Relaxed surfaces of Al3Sn2Nb15 (P42/m)

Miller indices refer to the conventional cell with roughly a = 11.7 Å, c = 5.2 Å. A slab's termination, or an adsorbate's site, needn't be the most stable one. Unless it was free, the lattice is the bulk crystal's, which may come from another functional.

A (100) slab (12 Al, 60 Nb and 8 Sn atoms), relaxed in r2SCAN with the first 22 atoms held:
80
Lattice="5.2236 0 0 0 23.4467 0 0 0 26.5033" pbc="T T F"
Nb 0 2.301 11.63
Nb 0 14.025 11.63
Sn 0 7.055 12.134
Sn 0 18.778 12.134
Nb 0 0.021 12.64
Nb 0 11.745 12.64
Nb 2.612 7.73 13.322
Al 2.612 10.569 13.298
Nb 2.612 19.453 13.322
Al 2.612 22.293 13.298
Nb 2.612 1.727 13.395
Nb 1.283 4.657 13.372
Nb 3.941 4.657 13.372
Nb 2.612 13.451 13.395
Nb 1.283 16.38 13.372
Nb 3.941 16.38 13.372
Nb 0 9.495 13.896
Nb 0 21.218 13.896
Al 0 2.326 14.47
Al 0 14.049 14.47
Nb 0 7.025 15.099
Nb 0 18.749 15.099
Sn 0 16.32 7.418
Sn 2.612 8.144 8.308
Nb 0 9.515 8.306
Nb 0 21.266 8.286
Sn 2.612 19.898 8.412
Nb 2.612 16.788 8.564
Nb 2.612 5.081 8.666
Nb 2.612 11.121 8.678
Nb 1.368 14.063 8.746
Nb 3.856 14.063 8.746
Nb 2.612 22.863 8.675
Nb 1.395 2.335 8.771
Nb 3.829 2.335 8.771
Nb 0 7.139 9.241
Nb 0 18.778 9.156
Al 0 0.058 9.847
Al 0 11.779 9.845
Nb 0 4.694 10.158
Nb 0 16.455 10.344
Nb 2.612 6.466 10.844
Nb 2.612 0.58 10.915
Nb 1.312 9.43 10.859
Nb 3.912 9.43 10.859
Nb 2.612 12.296 10.913
Nb 2.612 18.195 10.869
Nb 1.311 21.166 10.887
Nb 3.913 21.166 10.887
Sn 2.612 3.548 11.076
Sn 2.612 15.269 11.057
Al 2.612 5.861 15.548
Al 2.612 17.587 15.515
Nb 1.321 0.027 15.667
Nb 3.903 0.027 15.667
Nb 2.612 2.987 15.664
Nb 2.612 8.818 15.664
Nb 1.311 11.757 15.664
Nb 3.913 11.757 15.664
Nb 2.612 14.729 15.7
Nb 2.612 20.527 15.685
Nb 0 4.641 16.166
Nb 0 16.419 16.276
Al 0 9.419 16.725
Al 0 21.144 16.735
Nb 0 13.954 17.288
Nb 0 2.315 17.381
Nb 1.39 18.746 17.707
Nb 3.834 18.746 17.707
Nb 1.365 7.043 17.752
Nb 3.858 7.043 17.752
Nb 2.612 10.116 17.805
Nb 2.612 21.858 17.8
Al 2.612 1.27 17.926
Nb 2.612 16.075 17.854
Nb 2.612 4.326 17.96
Al 2.612 12.953 17.952
Nb 0 11.702 18.31
Nb 0 23.442 18.302
Sn 0 4.797 19.102

A (100) slab (6 Al, 30 Nb and 4 Sn atoms), relaxed in r2SCAN with the first 16 atoms held:
40
Lattice="5.2236 0 0 0 11.7233 0 0 0 25.9975" pbc="T T F"
Nb 2.612 0.525 10.926
Nb 2.612 6.432 10.931
Sn 2.612 3.49 10.955
Nb 1.329 9.472 10.967
Nb 3.895 9.472 10.967
Nb 0 2.301 11.63
Sn 0 7.055 12.134
Nb 0 0.021 12.64
Nb 2.612 7.73 13.322
Al 2.612 10.569 13.298
Nb 2.612 1.727 13.395
Nb 1.283 4.657 13.372
Nb 3.941 4.657 13.372
Nb 0 9.495 13.896
Al 0 2.326 14.47
Nb 0 7.025 15.099
Sn 0 4.599 7.425
Nb 0 9.49 8.3
Sn 2.612 8.156 8.491
Nb 2.612 5.058 8.557
Nb 1.365 2.306 8.69
Nb 3.858 2.306 8.69
Nb 2.612 11.094 8.685
Nb 0 7.047 9.179
Al 0 0.039 9.84
Nb 0 4.725 10.352
Al 2.612 5.86 15.515
Nb 1.312 0.032 15.667
Nb 3.911 0.032 15.667
Nb 2.612 3.007 15.697
Nb 2.612 8.8 15.685
Nb 0 4.692 16.279
Al 0 9.42 16.73
Nb 0 2.233 17.292
Nb 1.387 7.021 17.704
Nb 3.837 7.021 17.704
Nb 2.612 10.116 17.806
Nb 2.612 4.34 17.853
Al 2.612 1.235 17.959
Nb 0 11.698 18.309

A (110) slab (12 Al, 60 Nb and 8 Sn atoms), relaxed in r2SCAN with the first 36 atoms held:
80
Lattice="5.2236 0 0 0 16.5793 0 0 0 30.889" pbc="T T F"
Nb 1.283 1.701 12.026
Nb 3.941 1.701 12.026
Nb 2.612 11.24 12.314
Nb 0 15.383 12.459
Al 2.612 4.145 12.765
Al 0 12.434 12.765
Nb 0 9.486 13.072
Nb 2.612 13.629 13.217
Nb 1.283 6.589 13.505
Nb 3.941 6.589 13.505
Nb 0 3.693 13.959
Nb 2.612 16.225 14.113
Al 0 0.829 14.45
Sn 2.612 9.123 14.389
Nb 2.612 2.125 14.815
Nb 0 14.484 14.785
Nb 1.329 11.695 15.209
Nb 3.895 11.695 15.209
Nb 2.612 4.451 15.713
Nb 0 8.713 15.68
Sn 0 5.769 16.077
Al 2.612 14.119 16.081
Nb 2.612 7.059 16.487
Nb 0 2.797 16.556
Nb 1.306 0 16.91
Nb 3.918 0 16.91
Nb 2.612 9.52 17.334
Nb 0 13.782 17.264
Al 2.612 2.461 17.739
Sn 0 10.811 17.744
Nb 0 7.866 18.141
Nb 2.612 12.128 18.107
Nb 1.329 4.885 18.611
Nb 3.895 4.885 18.611
Nb 0 2.095 19.035
Nb 2.612 14.454 19.005
Nb 0 0.317 7.499
Sn 0 14.064 7.539
Nb 2.612 12.716 7.697
Al 2.612 5.93 7.987
Nb 0 11.223 8.316
Nb 2.612 15.309 8.286
Nb 1.236 8.281 8.772
Nb 3.987 8.281 8.772
Nb 0 5.633 9.001
Nb 2.612 1.129 9.084
Sn 0 2.555 9.366
Al 2.612 10.729 9.526
Nb 0 16.139 9.828
Nb 2.612 3.787 9.88
Nb 1.327 13.19 10.226
Nb 3.896 13.19 10.226
Nb 0 10.339 10.644
Nb 2.612 6.174 10.724
Al 0 7.431 11.143
Sn 2.612 15.725 11.188
Nb 2.612 8.671 11.449
Nb 0 4.601 11.501
Al 0 15.798 19.337
Sn 2.612 7.452 19.409
Nb 2.612 0.371 19.751
Nb 0 12.887 19.903
Nb 1.303 9.989 20.328
Nb 3.92 9.989 20.328
Nb 2.612 2.866 20.656
Nb 0 7.05 20.798
Al 0 4.167 20.949
Al 2.612 12.428 20.992
Nb 0 1.177 21.56
Nb 2.612 5.361 21.569
Nb 1.242 14.898 21.691
Nb 3.981 14.898 21.691
Nb 0 11.897 22.217
Nb 2.612 7.991 22.261
Al 0 9.097 22.742
Sn 2.612 0.698 22.821
Nb 2.612 10.383 22.9
Nb 0 5.954 23.037
Nb 1.225 3.296 23.241
Nb 3.998 3.296 23.241

A (120) slab (12 Al, 60 Nb and 8 Sn atoms), relaxed in r2SCAN with the first 35 atoms held:
80
Lattice="5.2236 0 0 0 26.2142 0 0 0 25.2991" pbc="T T F"
Nb 1.283 5.314 11.244
Nb 3.941 5.314 11.244
Nb 1.329 26.145 11.242
Nb 3.895 26.145 11.242
Sn 0 2.615 11.279
Al 0 7.889 11.305
Nb 1.306 10.486 11.313
Nb 3.918 10.486 11.313
Al 0 13.082 11.321
Sn 0 18.357 11.346
Al 0 23.593 11.313
Nb 1.283 15.657 11.382
Nb 3.941 15.657 11.382
Nb 1.329 21.04 11.384
Nb 3.895 21.04 11.384
Nb 2.612 7.944 12.533
Nb 2.612 2.634 12.633
Nb 2.612 23.542 12.588
Nb 2.612 13.145 12.666
Nb 2.612 18.428 12.711
Nb 0 1.32 13.922
Nb 0 3.923 13.947
Sn 2.612 5.277 13.928
Nb 0 6.641 13.856
Al 2.612 10.478 13.909
Nb 0 11.706 13.854
Nb 0 14.453 13.883
Al 2.612 15.729 13.934
Nb 0 22.325 13.896
Sn 2.612 26.18 13.941
Nb 0 9.132 13.972
Nb 0 17.004 13.985
Nb 0 19.751 14.014
Al 2.612 20.979 13.959
Nb 0 24.816 14.013
Nb 2.612 18.334 7.532
Nb 2.612 7.911 7.556
Sn 2.612 15.651 8.566
Sn 2.612 21.026 8.559
Al 2.612 0.048 8.725
Al 2.612 5.303 8.673
Al 2.612 10.476 8.743
Nb 0 17.106 8.742
Nb 0 19.572 8.723
Nb 0 1.303 8.775
Nb 0 3.959 8.779
Nb 0 6.6 8.79
Nb 0 9.194 8.829
Nb 0 24.88 8.83
Nb 0 11.844 8.863
Nb 0 14.319 8.93
Nb 0 22.348 8.889
Nb 2.612 2.654 9.84
Nb 2.612 23.658 9.87
Nb 2.612 7.88 9.965
Nb 2.612 13.048 9.999
Nb 2.612 18.356 10
Nb 2.612 7.896 15.283
Nb 2.612 13.105 15.29
Nb 2.612 18.363 15.288
Nb 2.612 23.546 15.339
Nb 2.612 2.623 15.399
Nb 1.36 10.365 16.401
Nb 3.864 10.365 16.401
Nb 1.353 15.83 16.403
Nb 3.871 15.83 16.403
Nb 1.353 5.333 16.488
Nb 3.871 5.333 16.488
Al 0 7.839 16.502
Al 0 18.38 16.549
Nb 1.346 20.964 16.472
Nb 3.877 20.964 16.472
Nb 1.351 26.064 16.521
Nb 3.873 26.064 16.521
Sn 0 13.092 16.624
Al 0 23.541 16.567
Sn 0 2.593 16.709
Nb 2.612 7.824 17.728
Nb 2.612 18.554 17.702
Nb 2.612 23.379 17.776

A (001) slab (12 Al, 60 Nb and 8 Sn atoms), relaxed in r2SCAN with the first 35 atoms held:
80
Lattice="11.7233 0 0 0 11.7233 0 0 0 25.2042" pbc="T T F"
Nb 4.698 0.525 11.308
Al 9.397 1.154 11.308
Nb 2.228 1.727 11.308
Nb 11.702 2.984 11.308
Sn 4.668 3.49 11.308
Nb 9.422 3.994 11.308
Nb 7.031 5.291 11.308
Al 0 5.862 11.308
Nb 4.692 6.432 11.308
Nb 2.301 7.73 11.308
Sn 7.055 8.234 11.308
Nb 0.021 8.739 11.308
Nb 9.495 9.996 11.308
Al 2.326 10.569 11.308
Nb 7.025 11.198 11.308
Nb 0 0 12.614
Nb 7.067 2.251 12.591
Nb 2.251 4.657 12.636
Nb 9.472 7.067 12.636
Nb 4.657 9.472 12.591
Nb 2.984 0.021 13.919
Al 5.862 0 13.919
Nb 9.996 2.228 13.919
Al 1.154 2.326 13.919
Nb 3.994 2.301 13.919
Nb 5.291 4.692 13.919
Sn 8.234 4.668 13.919
Nb 11.198 4.698 13.919
Nb 0.525 7.025 13.919
Nb 6.432 7.031 13.919
Sn 3.49 7.055 13.919
Nb 7.73 9.422 13.919
Al 10.569 9.397 13.919
Nb 1.727 9.495 13.919
Nb 8.739 11.702 13.919
Nb 0 0 7.531
Nb 1.794 4.875 7.51
Nb 9.929 6.848 7.51
Sn 8.202 4.65 8.48
Sn 3.521 7.074 8.48
Al 5.862 0 8.744
Al 1.151 2.346 8.715
Nb 4.047 2.415 8.738
Nb 7.677 9.309 8.738
Al 10.573 9.377 8.715
Nb 2.856 0.048 8.847
Nb 9.989 2.172 8.772
Nb 5.223 4.645 8.795
Nb 6.5 7.079 8.795
Nb 1.735 9.551 8.772
Nb 8.868 11.675 8.847
Nb 11.14 4.652 8.852
Nb 0.584 7.071 8.852
Nb 7.096 2.302 9.851
Nb 2.335 4.664 9.945
Nb 9.388 7.059 9.945
Nb 4.627 9.421 9.851
Nb 0 0 9.981
Nb 0 0 15.332
Nb 7.058 2.338 15.269
Nb 4.665 9.385 15.269
Nb 2.302 4.617 15.365
Nb 9.422 7.106 15.365
Nb 4.652 0.574 16.365
Nb 2.213 1.781 16.403
Nb 11.719 2.916 16.353
Nb 7.083 5.211 16.431
Nb 4.64 6.512 16.431
Nb 0.005 8.808 16.353
Nb 9.51 9.942 16.403
Nb 7.071 11.149 16.365
Al 9.356 1.156 16.513
Nb 9.31 4.03 16.48
Al 0 5.862 16.468
Nb 2.414 7.693 16.48
Al 2.367 10.568 16.513
Sn 4.667 3.524 16.738
Sn 7.057 8.199 16.738
Nb 6.889 1.806 17.708
Nb 4.834 9.918 17.708

A (210) slab (12 Al, 60 Nb and 8 Sn atoms), relaxed in r2SCAN with the first 32 atoms held:
80
Lattice="5.2236 0 0 0 26.2142 0 0 0 24.9934" pbc="T T F"
Nb 1.329 19.825 10.548
Nb 3.895 19.825 10.548
Al 0 6.807 10.561
Nb 2.612 24.626 10.802
Nb 0 9.68 11.001
Nb 0 22.802 11.045
Al 2.612 3.171 11.068
Nb 2.612 7.921 11.317
Nb 1.283 12.57 11.486
Nb 3.941 12.57 11.486
Sn 0 25.721 11.599
Nb 2.612 17.36 11.827
Nb 0 15.456 11.991
Nb 0 2.477 12.084
Sn 2.612 22.005 12.139
Nb 2.612 0.642 12.361
Nb 1.306 5.243 12.633
Nb 3.918 5.243 12.633
Al 0 18.35 12.633
Nb 2.612 9.844 12.905
Sn 2.612 14.695 13.126
Nb 0 8.008 13.181
Nb 0 21.244 13.274
Nb 2.612 19.34 13.439
Sn 0 10.979 13.666
Nb 1.283 24.13 13.78
Nb 3.941 24.13 13.78
Nb 2.612 2.564 13.948
Al 2.612 7.315 14.197
Nb 0 13.898 14.221
Nb 0 0.806 14.264
Nb 2.612 12.074 14.464
Al 0 2.817 7.606
Nb 1.314 15.736 7.7
Nb 3.91 15.736 7.7
Nb 2.612 20.258 7.942
Nb 0 18.57 7.994
Sn 2.612 25.225 7.957
Nb 0 5.704 8.106
Nb 2.612 3.613 8.316
Sn 0 21.533 8.33
Nb 1.215 8.385 8.648
Nb 4.008 8.385 8.648
Nb 2.612 13.014 8.728
Nb 0 11.315 9.035
Nb 0 24.5 8.959
Al 2.612 17.815 9.051
Nb 2.612 22.533 9.249
Nb 1.321 1.165 9.483
Nb 3.903 1.165 9.483
Al 0 14.09 9.517
Nb 2.612 5.784 9.747
Nb 0 4.065 10.031
Nb 0 17.019 9.983
Al 2.612 10.485 10.051
Nb 2.612 15.169 10.145
Al 0 3.719 14.607
Nb 1.305 16.809 14.729
Nb 3.918 16.809 14.729
Nb 2.612 21.561 15.023
Al 2.612 0.007 15.176
Nb 0 19.562 15.228
Nb 0 6.497 15.426
Nb 2.612 4.752 15.558
Nb 1.337 9.324 15.694
Nb 3.887 9.324 15.694
Al 0 22.512 15.786
Nb 2.612 14.144 16.034
Al 2.612 18.908 16.232
Nb 0 25.326 16.155
Nb 0 12.173 16.33
Nb 2.612 23.711 16.367
Nb 1.217 2.133 16.57
Nb 4.007 2.133 16.57
Nb 2.612 6.886 16.89
Sn 0 15.102 16.937
Nb 0 4.646 17.15
Nb 0 17.982 17.16
Sn 2.612 11.424 17.311
Nb 2.612 16.424 17.325

A (130) slab (18 Al, 90 Nb and 12 Sn atoms), relaxed in r2SCAN with the first 49 atoms held:
120
Lattice="5.2236 0 0 0 37.0725 0 0 0 27.2084" pbc="T T F"
Nb 2.612 20.26 11.42
Nb 0 10.861 11.482
Nb 1.283 28.236 11.499
Nb 3.941 28.236 11.499
Nb 0 8.378 11.719
Nb 2.612 36.189 11.8
Sn 0 25.569 11.916
Al 2.612 7.055 11.972
Nb 2.612 15.001 12.126
Nb 0 5.847 12.2
Nb 1.329 22.907 12.258
Nb 3.895 22.907 12.258
Nb 2.612 31.022 12.404
Nb 0 3.124 12.56
Al 2.612 1.854 12.69
Al 0 20.39 12.69
Nb 0 0.584 12.82
Nb 2.612 9.758 12.976
Nb 1.329 17.873 13.121
Nb 3.895 17.873 13.121
Nb 0 34.933 13.179
Nb 2.612 25.779 13.253
Al 2.612 33.724 13.408
Sn 0 15.211 13.464
Nb 2.612 4.59 13.579
Nb 0 32.401 13.66
Nb 1.283 12.544 13.88
Nb 3.941 12.544 13.88
Nb 0 29.919 13.897
Nb 2.612 20.52 13.96
Al 0 9.986 14.184
Sn 2.612 28.578 14.161
Nb 2.612 36.426 14.282
Nb 0 27.241 14.372
Nb 1.306 7.414 14.543
Nb 3.918 7.414 14.543
Nb 0 24.661 14.715
Nb 2.612 15.475 14.804
Al 0 4.843 14.902
Sn 2.612 23.323 14.925
Nb 2.612 31.381 15.127
Nb 1.283 2.285 15.207
Nb 3.941 2.285 15.207
Nb 0 21.982 15.19
Nb 0 19.5 15.427
Nb 2.612 10.239 15.507
Sn 0 36.69 15.623
Al 2.612 18.177 15.679
Nb 2.612 26.122 15.833
Nb 2.612 30.328 7.475
Nb 2.612 9.054 7.83
Nb 2.612 25.028 8.135
Nb 0 36.932 8.138
Sn 0 14.305 8.234
Al 2.612 33.029 8.292
Nb 0 34.503 8.263
Nb 0 31.768 8.548
Nb 1.363 11.732 8.763
Nb 3.861 11.732 8.763
Nb 0 29.202 8.894
Al 0 9.259 9.039
Al 2.612 27.827 8.95
Nb 0 26.508 9.197
Nb 2.612 35.816 9.205
Nb 1.36 6.803 9.495
Nb 3.864 6.803 9.495
Nb 2.612 14.43 9.469
Nb 0 23.932 9.534
Sn 0 4.113 9.654
Al 2.612 22.667 9.716
Nb 2.612 30.607 9.846
Nb 0 21.301 10.088
Nb 1.28 1.398 10.191
Nb 3.944 1.398 10.191
Nb 2.612 9.418 10.256
Sn 2.612 17.418 10.379
Nb 0 18.821 10.463
Nb 2.612 25.394 10.526
Nb 0 16.097 10.624
Al 0 35.939 10.609
Nb 1.299 33.407 10.809
Nb 3.925 33.407 10.809
Nb 2.612 4.336 10.981
Nb 0 13.551 11.065
Al 0 30.825 11.214
Sn 2.612 12.197 11.328
Nb 0 16.973 15.893
Nb 1.32 34.011 16.016
Nb 3.904 34.011 16.016
Nb 2.612 5.056 16.215
Al 2.612 13.013 16.306
Nb 0 14.256 16.263
Al 0 31.462 16.338
Nb 0 11.654 16.654
Nb 1.347 28.98 16.672
Nb 3.876 28.98 16.672
Nb 0 8.995 16.784
Nb 2.612 20.913 16.756
Nb 2.612 36.909 16.955
Nb 0 6.447 17.142
Al 2.612 7.826 17.092
Nb 2.612 15.768 17.334
Sn 0 26.337 17.275
Nb 0 3.881 17.414
Nb 1.323 23.635 17.402
Nb 3.9 23.635 17.402
Nb 2.612 31.805 17.572
Al 0 21.077 17.874
Sn 2.612 2.679 18.01
Nb 2.612 10.798 17.979
Nb 0 1.154 18.053
Nb 1.363 18.457 18.164
Nb 3.861 18.457 18.164
Nb 0 35.749 18.325
Al 0 15.981 18.572
Sn 2.612 34.479 18.714
Nb 1.389 13.474 18.762
Nb 3.835 13.474 18.762
Nb 2.612 0.131 19.403
Nb 2.612 16.16 19.739

A (101) slab (18 Al, 90 Nb and 12 Sn atoms), relaxed in r2SCAN with the first 50 atoms held:
120
Lattice="11.7233 0 0 0 12.8344 0 0 0 29.1157" pbc="T T F"
Nb 9.472 10.166 11.65
Nb 9.495 0.548 11.672
Nb 0 2.657 12.161
Nb 0.021 12.235 12.183
Nb 9.996 5.224 12.447
Al 1.154 5.314 12.408
Nb 3.994 5.291 12.418
Sn 7.055 11.773 12.389
Nb 2.251 7.965 12.631
Nb 2.301 11.312 12.594
Nb 4.657 0.592 13.057
Nb 4.692 10.128 13.122
Nb 2.984 3.208 13.346
Al 5.862 3.189 13.354
Nb 8.739 3.169 13.363
Al 0 9.606 13.354
Nb 7.031 9.085 13.587
Nb 7.067 5.786 13.652
Nb 9.422 7.9 14.114
Nb 9.472 11.248 14.078
Nb 7.73 1.087 14.291
Al 10.569 1.064 14.301
Nb 1.727 1.154 14.261
Sn 4.668 7.44 14.32
Nb 0 3.72 14.547
Nb 11.702 6.978 14.525
Nb 2.228 5.83 15.037
Nb 2.251 9.046 15.058
Al 9.397 5.306 15.27
Nb 0.525 11.732 15.266
Nb 6.432 11.737 15.264
Sn 3.49 11.759 15.254
Nb 4.657 1.673 15.484
Nb 4.698 4.732 15.526
Nb 7.025 3.772 15.954
Nb 7.067 6.83 15.996
Al 2.326 3.198 16.209
Nb 5.291 9.601 16.216
Sn 8.234 9.579 16.226
Nb 11.198 9.606 16.213
Nb 9.495 2.674 16.443
Nb 9.472 12.292 16.421
Nb 0 4.783 16.933
Nb 0.021 1.526 16.954
Sn 7.055 1.064 17.16
Al 1.154 7.44 17.179
Nb 3.994 7.417 17.189
Nb 9.996 7.35 17.219
Nb 2.301 0.604 17.365
Nb 2.251 10.091 17.402
Nb 0.349 0.396 7.595
Sn 6.952 9.641 7.594
Al 1.265 3.048 7.725
Nb 4.058 3.128 7.822
Nb 10.145 3.156 7.911
Nb 2.226 5.645 8.023
Nb 2.25 9.194 8.107
Nb 4.493 11.048 8.321
Nb 4.502 8.093 8.415
Al 5.911 1.008 8.611
Nb 3.016 1.121 8.706
Nb 8.959 1.146 8.658
Al 11.709 7.414 8.689
Nb 7.253 3.522 8.862
Nb 7.11 7.043 8.92
Nb 9.308 8.965 9.233
Nb 9.314 5.787 9.392
Sn 4.775 5.315 9.476
Nb 7.675 11.767 9.521
Nb 1.747 11.825 9.567
Al 10.546 11.756 9.575
Nb 11.718 1.568 9.74
Nb 11.68 4.808 9.729
Nb 2.326 6.923 10.179
Nb 2.327 3.758 10.252
Nb 0.504 9.6 10.492
Nb 6.434 9.613 10.482
Al 9.422 3.189 10.581
Sn 3.489 9.624 10.608
Nb 4.72 12.283 10.642
Nb 4.724 2.606 10.697
Nb 7.098 1.67 11.138
Nb 7.083 4.726 11.191
Nb 5.293 7.449 11.438
Nb 11.165 7.492 11.45
Al 2.354 1.098 11.468
Sn 8.233 7.472 11.513
Nb 4.638 2.701 17.922
Al 5.87 5.271 18.033
Al 0.001 11.712 18.042
Nb 4.645 12.311 17.976
Nb 2.988 5.303 18.093
Nb 8.814 5.303 18.125
Nb 7.018 11.193 18.418
Nb 7.017 7.935 18.453
Nb 9.467 0.503 18.917
Al 10.543 3.193 18.936
Nb 9.418 10.089 18.949
Nb 1.686 3.243 19.091
Sn 4.616 9.581 19.119
Nb 7.666 3.211 19.176
Nb 0.054 9.072 19.197
Nb 11.69 5.859 19.436
Nb 2.265 7.94 19.675
Nb 2.092 11.323 19.813
Nb 0.39 0.982 19.904
Nb 6.358 1.028 19.951
Al 9.38 7.454 20
Nb 4.766 6.795 20.117
Sn 3.391 1.136 20.242
Nb 4.754 3.95 20.197
Nb 7.06 5.855 20.484
Nb 7.178 9.216 20.608
Nb 11.047 11.561 20.7
Nb 5.253 11.802 20.731
Al 2.367 5.396 20.829
Nb 9.618 4.761 21.046
Nb 9.4 1.944 21.098
Sn 8.163 11.906 21.197
Nb 0.062 3.535 21.338

A (211) slab (18 Al, 90 Nb and 12 Sn atoms), relaxed in r2SCAN with the first 46 atoms held:
120
Lattice="12.8344 0 0 -4.2519 15.1162 0 0 0 25.8505" pbc="T T F"
Nb 2.668 9.759 10.861
Nb 5.925 9.789 10.864
Nb 0.034 3.127 11.06
Nb -2.087 10.651 11.09
Nb 7.999 4.022 11.22
Nb 4.941 4.08 11.227
Sn 4.332 1.162 11.441
Al 8.581 8.739 11.402
Nb 9.042 13.353 11.597
Nb -0.445 13.338 11.657
Nb 4.311 14.357 11.749
Nb 6.476 6.728 11.829
Nb -1.602 7.747 11.921
Nb 1.745 7.732 11.981
Sn 10.707 4.806 12.137
Al 2.206 12.346 12.177
Nb 7.04 1.947 12.358
Nb 10.098 1.888 12.352
Nb 2.17 2.842 12.519
Nb 0.039 10.434 12.488
Nb 4.862 11.295 12.714
Nb 8.119 11.326 12.718
Sn 0.012 0.838 12.91
Al 4.34 8.442 12.893
Nb 0.561 5.544 13.081
Nb 3.859 5.613 13.109
Nb 8.559 6.53 13.187
Nb 6.366 13.961 13.252
Nb 1.69 14.839 13.538
Nb -1.527 14.87 13.54
Al 6.456 4.49 13.639
Al -2.087 12.048 13.639
Nb 10.188 9.227 13.739
Nb 6.971 9.258 13.741
Nb 2.295 10.136 14.026
Nb 4.354 2.45 14.092
Nb -0.482 3.437 14.197
Nb 9.054 3.368 14.169
Al 8.573 0.539 14.385
Sn 0.066 8.142 14.369
Nb 0.542 12.771 14.561
Nb 3.799 12.801 14.564
Nb 10.743 6.139 14.76
Nb 8.622 13.663 14.791
Nb 5.873 7.034 14.921
Nb 2.815 7.092 14.927
Nb -0.115 7.75 7.645
Nb 7.265 0.894 7.727
Sn 2.212 13.16 7.691
Nb 10.055 1.323 7.802
Al 10.749 5.675 7.93
Nb 1.604 10.084 8.077
Nb -1.217 10.34 8.113
Nb 8.383 3.599 8.263
Sn 0.098 1.671 8.377
Nb 0.661 4.558 8.376
Nb 6.233 11.346 8.366
Nb 3.876 4.712 8.521
Al 4.311 9.26 8.63
Nb 7.957 13.75 8.773
Nb 4.955 14.134 8.78
Nb 2.054 7.345 8.87
Nb 0.032 14.956 8.897
Nb 7.03 8.212 9.117
Nb 10.306 8.371 9.114
Sn -2.096 12.944 9.163
Nb 5.956 2.464 9.325
Al 6.471 5.421 9.303
Nb 2.755 2.636 9.403
Nb 10.662 3.414 9.524
Nb 8.4 10.946 9.581
Nb 0.601 11.791 9.77
Nb 3.839 11.888 9.764
Al 8.549 1.499 10.062
Nb -0.434 6.199 10.078
Nb 9.088 6.244 10.08
Al 0.068 9.005 10.101
Nb 4.361 7.049 10.285
Nb 2.199 14.653 10.257
Nb 11.186 0.351 10.409
Nb 1.7 0.419 10.502
Sn 2.199 5.121 10.775
Al 6.415 12.652 10.776
Sn 2.223 4.2 15.031
Al 6.478 11.746 15.016
Nb 11.159 1.278 15.303
Nb 1.693 1.331 15.412
Nb 6.473 2.141 15.514
Nb 4.369 9.811 15.507
Sn 8.554 7.852 15.658
Nb -0.45 10.684 15.725
Nb 9.089 10.74 15.695
Al 4.346 0.221 15.753
Nb 4.858 4.942 16.119
Nb 7.998 4.975 16.066
Nb -2.009 13.417 16.23
Nb 0.188 5.875 16.28
Nb 5.905 14.213 16.329
Nb 2.706 14.398 16.424
Al 2.202 11.486 16.466
Sn 10.704 3.862 16.659
Nb -1.652 8.47 16.729
Nb 1.731 8.667 16.699
Nb 8.571 1.836 16.883
Nb 6.574 9.588 16.866
Nb 3.718 2.685 17.075
Nb 0.605 3 17.07
Al 0.014 0.01 17.172
Al 4.359 7.606 17.226
Nb 4.884 12.174 17.234
Nb 7.933 12.329 17.355
Nb 2.398 5.587 17.494
Nb 0.251 13.259 17.555
Nb 9.844 6.455 17.729
Nb 7 6.709 17.757
Al 6.45 3.56 17.917
Nb 2.818 0.445 17.997
Nb 5.654 0.803 18.086
Sn -2.063 11.175 18.128
Nb 8.778 9.065 18.196
